Relaxed crystal structures

AlAsO4 (P-1), relaxed in r2SCAN:
{"group": "P-1", "cell": {"a": 4.285, "b": 5.242, "c": 7.241, "alpha": 78.05, "beta": 91.77, "gamma": 89.07}, "sites": [["As", "1a", 0, 0, 0], ["As", "2i", -0.0014, 0.2084, 0.335], ["Al", "1e", 0.5, 0.5, 0], ["Al", "2i", 0.5037, 0.7001, 0.334], ["O", "2i", 0.2154, 0.2307, 0.1149], ["O", "2i", 0.2811, 0.7443, 0.1065], ["O", "2i", 0.2302, 0.9029, 0.453], ["O", "2i", 0.2623, 0.3973, 0.4398], ["O", "2i", 0.2184, 0.0356, 0.78], ["O", "2i", 0.2647, 0.5405, 0.7738]]}
